Relaxed structures: Fd-3m Si(111) on I-42d MgGeP2(110)

7 cells of Si(111) on 2 of MgGeP2(110), with [1-21] along [1-11]; the film is strained by +0.4% and −4.1% in the plane and +1.0% along its normal. The learned potential PET-MAD placed the film on the substrate, for up to three pairs of terminations. DFT then relaxed up to 6 Å on each side of the interface, with the rest of the substrate held and the rest of the film rigid, and the same atoms of each slab alone.

The interface (Ge18H7Mg18P36Si112), relaxed in r2SCAN+rVV10:
191
Lattice="6.6733 0 0 3.221 12.8923 0 0 0 57.6" pbc="T T F"
P 4.838 3.839 7.175
P 3.112 10.285 7.175
P 2.571 0.843 7.547
P 7.518 7.289 7.547
Mg 5.187 6.226 7.852
Mg 3.461 12.672 7.852
Ge 2.943 3.086 7.978
Ge 7.89 9.532 7.978
P 1.49 4.101 9.431
P 6.437 10.548 9.431
Mg 5.795 3.228 9.485
Mg 4.069 9.674 9.485
Ge 1.638 6.43 9.563
Ge 6.585 12.876 9.563
P 5.569 0.72 9.748
P 3.842 7.166 9.748
P 2.239 0.699 11.491
P 7.186 7.145 11.491
Mg 2.468 3.22 11.634
Ge 4.971 6.443 11.645
Mg 7.415 9.666 11.634
Ge 3.245 12.889 11.645
P 4.855 4.115 11.717
P 3.129 10.561 11.717
P 5.698 0.903 13.537
P 3.972 7.349 13.537
Mg 3.337 0 13.659
Ge 5.81 3.223 13.659
Mg 1.611 6.446 13.659
Ge 4.084 9.669 13.659
P 1.349 3.932 13.782
P 6.296 10.378 13.782
P 4.686 3.932 15.568
P 2.96 10.378 15.568
Mg 0 0 15.691
Ge 2.474 3.223 15.691
Mg 4.947 6.446 15.691
Ge 7.421 9.669 15.691
P 2.361 0.903 15.813
P 7.309 7.349 15.813
P 1.498 4.126 17.599
P 6.445 10.572 17.599
Ge 3.337 0 17.722
Mg 5.81 3.223 17.722
Ge 1.611 6.446 17.722
Mg 4.084 9.669 17.722
P 5.549 0.709 17.845
P 3.823 7.155 17.845
P 2.239 0.688 19.633
P 7.098 7.214 19.62
Mg 2.639 3.195 19.653
Ge 4.938 6.38 19.732
Ge 3.25 12.851 19.725
Mg 7.258 9.73 19.817
P 2.982 10.533 19.892
P 5.003 4.059 19.968
P 3.801 7.248 21.572
P 5.863 0.853 21.669
Mg 3.425 0.158 21.832
Ge 6.204 3.171 21.801
P 1.675 4.042 21.78
Mg 8.061 6.51 21.832
Ge 3.903 9.539 21.791
P 6.004 10.554 21.905
Mg 3.57 12.7 23.646
Mg 4.676 6.34 23.726
Ge 2.778 3.483 23.792
P 5.231 3.844 23.798
Ge 6.994 9.787 23.827
P 2.706 10.119 23.79
P 6.915 7.466 23.913
P 2.536 1.169 23.959
Si 2.889 5.115 25.789
Si 6.174 3.38 25.923
Si 2.945 9.019 25.89
Si 6.301 10.678 26.019
Si 2.933 1.411 26.146
Si 6.397 7.105 26.063
Si 9.552 12.623 26.075
Si 4.06 7.044 26.607
Si 7.426 5.171 26.752
Si 4.082 10.789 26.847
Si 0.719 1.573 26.88
Si 4.034 3.364 26.853
Si 7.405 12.518 26.893
Si 7.479 8.931 26.956
Si 7.426 5.213 29.13
Si 4.083 7.088 29.064
Si 0.76 1.587 29.214
Si 4.089 3.383 29.198
Si 4.095 10.74 29.189
Si 7.353 12.561 29.222
Si 7.446 8.907 29.271
Si 5.246 1.544 30.007
Si 1.903 3.41 30.015
Si 5.23 5.253 29.957
Si 1.918 7.041 29.979
Si 5.221 8.895 29.995
Si 8.571 10.765 30.021
Si 5.158 12.62 30.002
Si 5.283 1.558 32.347
Si 1.93 3.399 32.347
Si 5.25 5.241 32.347
Si 1.896 7.083 32.347
Si 5.217 8.925 32.347
Si 8.537 10.766 32.347
Si 5.184 12.608 32.347
Si 3.086 1.563 33.163
Si 6.406 3.405 33.163
Si 3.053 5.247 33.163
Si 6.373 7.088 33.163
Si 3.02 8.93 33.163
Si 6.34 10.772 33.163
Si 9.66 12.614 33.163
Si 3.058 1.558 35.514
Si 6.378 3.399 35.514
Si 3.025 5.241 35.514
Si 6.345 7.083 35.514
Si 2.992 8.925 35.514
Si 6.312 10.766 35.514
Si 9.632 12.608 35.514
Si 0.862 1.563 36.33
Si 4.182 3.405 36.33
Si 7.502 5.247 36.33
Si 4.149 7.088 36.33
Si 7.469 8.93 36.33
Si 4.116 10.772 36.33
Si 7.436 12.614 36.33
Si 0.834 1.558 38.681
Si 4.154 3.399 38.681
Si 7.474 5.241 38.681
Si 4.121 7.083 38.681
Si 7.441 8.925 38.681
Si 4.088 10.766 38.681
Si 7.408 12.608 38.681
Si 5.311 1.563 39.497
Si 1.957 3.405 39.497
Si 5.277 5.247 39.497
Si 1.924 7.088 39.497
Si 5.244 8.93 39.497
Si 8.565 10.772 39.497
Si 5.211 12.614 39.497
Si 5.283 1.558 41.848
Si 1.93 3.399 41.848
Si 5.25 5.241 41.848
Si 1.896 7.083 41.848
Si 5.217 8.925 41.848
Si 8.537 10.766 41.848
Si 5.184 12.608 41.848
Si 3.086 1.563 42.664
Si 6.406 3.405 42.664
Si 3.053 5.247 42.664
Si 6.373 7.088 42.664
Si 3.02 8.93 42.664
Si 6.34 10.772 42.664
Si 9.66 12.614 42.664
Si 3.095 1.566 45.009
Si 6.416 3.408 45.009
Si 3.062 5.25 45.009
Si 6.383 7.092 45.009
Si 3.029 8.933 45.009
Si 6.35 10.775 45.009
Si 9.67 12.617 45.009
Si 0.903 1.571 45.823
Si 4.223 3.413 45.823
Si 7.543 5.255 45.823
Si 4.19 7.097 45.823
Si 7.51 8.938 45.823
Si 4.157 10.78 45.823
Si 7.477 12.622 45.823
Si 0.895 1.565 48.168
Si 4.215 3.407 48.168
Si 7.535 5.249 48.168
Si 4.182 7.09 48.168
Si 7.502 8.932 48.168
Si 4.149 10.774 48.168
Si 7.469 12.616 48.168
Si 5.377 1.573 48.954
Si 2.023 3.415 48.954
Si 5.344 5.257 48.954
Si 1.99 7.098 48.954
Si 5.311 8.94 48.954
Si 8.631 10.782 48.954
Si 5.277 12.624 48.954
H 5.381 1.575 50.449
H 2.028 3.416 50.449
H 5.348 5.258 50.449
H 1.995 7.1 50.449
H 5.315 8.942 50.449
H 8.635 10.784 50.449
H 5.282 12.625 50.449

The strained slab of Fd-3m Si(111) alone (H7Si112), relaxed in r2SCAN+rVV10:
119
Lattice="6.6733 0 0 3.221 12.8923 0 0 0 38.4" pbc="T T F"
Si 6.285 6.993 6.672
Si 9.569 12.506 6.673
Si 6.343 3.306 7.526
Si 2.961 1.392 7.565
Si 2.926 5.217 7.556
Si 2.93 8.849 7.656
Si 6.247 10.656 7.657
Si 0.694 1.305 7.918
Si 7.335 5.319 7.929
Si 4.266 7.021 7.901
Si 7.322 8.665 7.933
Si 3.968 10.853 7.944
Si 7.554 12.499 7.908
Si 4.098 3.314 7.963
Si 0.792 1.474 10.296
Si 4.113 3.325 10.349
Si 7.433 5.176 10.302
Si 4.077 7.016 10.294
Si 7.391 8.836 10.316
Si 4.041 10.705 10.322
Si 7.366 12.528 10.299
Si 5.276 1.48 11.129
Si 1.903 3.331 11.11
Si 5.241 5.186 11.127
Si 1.893 7.014 11.13
Si 5.197 8.864 11.126
Si 8.518 10.689 11.126
Si 5.181 12.544 11.13
Si 5.276 1.486 13.478
Si 1.923 3.328 13.478
Si 5.243 5.17 13.478
Si 1.89 7.011 13.478
Si 5.21 8.853 13.478
Si 8.53 10.695 13.478
Si 5.177 12.537 13.478
Si 3.08 1.492 14.293
Si 6.4 3.333 14.293
Si 3.047 5.175 14.293
Si 6.367 7.017 14.293
Si 3.014 8.859 14.293
Si 6.334 10.7 14.293
Si 9.654 12.542 14.293
Si 3.052 1.486 16.644
Si 6.372 3.328 16.644
Si 3.019 5.17 16.644
Si 6.339 7.011 16.644
Si 2.986 8.853 16.644
Si 6.306 10.695 16.644
Si 9.626 12.537 16.644
Si 0.856 1.492 17.46
Si 4.176 3.333 17.46
Si 7.496 5.175 17.46
Si 4.143 7.017 17.46
Si 7.463 8.859 17.46
Si 4.109 10.7 17.46
Si 7.43 12.542 17.46
Si 0.828 1.486 19.811
Si 4.148 3.328 19.811
Si 7.468 5.17 19.811
Si 4.115 7.011 19.811
Si 7.435 8.853 19.811
Si 4.082 10.695 19.811
Si 7.402 12.537 19.811
Si 5.304 1.492 20.627
Si 1.951 3.333 20.627
Si 5.271 5.175 20.627
Si 1.918 7.017 20.627
Si 5.238 8.859 20.627
Si 8.558 10.7 20.627
Si 5.205 12.542 20.627
Si 5.276 1.486 22.978
Si 1.923 3.328 22.978
Si 5.243 5.17 22.978
Si 1.89 7.011 22.978
Si 5.21 8.853 22.978
Si 8.53 10.695 22.978
Si 5.177 12.537 22.978
Si 3.08 1.492 23.794
Si 6.4 3.333 23.794
Si 3.047 5.175 23.794
Si 6.367 7.017 23.794
Si 3.014 8.859 23.794
Si 6.334 10.7 23.794
Si 9.654 12.542 23.794
Si 3.089 1.495 26.14
Si 6.409 3.337 26.14
Si 3.056 5.178 26.14
Si 6.376 7.02 26.14
Si 3.023 8.862 26.14
Si 6.343 10.704 26.14
Si 9.663 12.545 26.14
Si 0.897 1.5 26.953
Si 4.217 3.342 26.953
Si 7.537 5.184 26.953
Si 4.184 7.025 26.953
Si 7.504 8.867 26.953
Si 4.151 10.709 26.953
Si 7.471 12.55 26.953
Si 0.889 1.494 29.298
Si 4.209 3.336 29.298
Si 7.529 5.177 29.298
Si 4.176 7.019 29.298
Si 7.496 8.861 29.298
Si 4.143 10.703 29.298
Si 7.463 12.544 29.298
Si 5.37 1.502 30.084
Si 2.017 3.343 30.084
Si 5.337 5.185 30.084
Si 1.984 7.027 30.084
Si 5.304 8.869 30.084
Si 8.624 10.71 30.084
Si 5.271 12.552 30.084
H 5.375 1.503 31.579
H 2.022 3.345 31.579
H 5.342 5.187 31.579
H 1.989 7.029 31.579
H 5.309 8.87 31.579
H 8.629 10.712 31.579
H 5.276 12.554 31.579
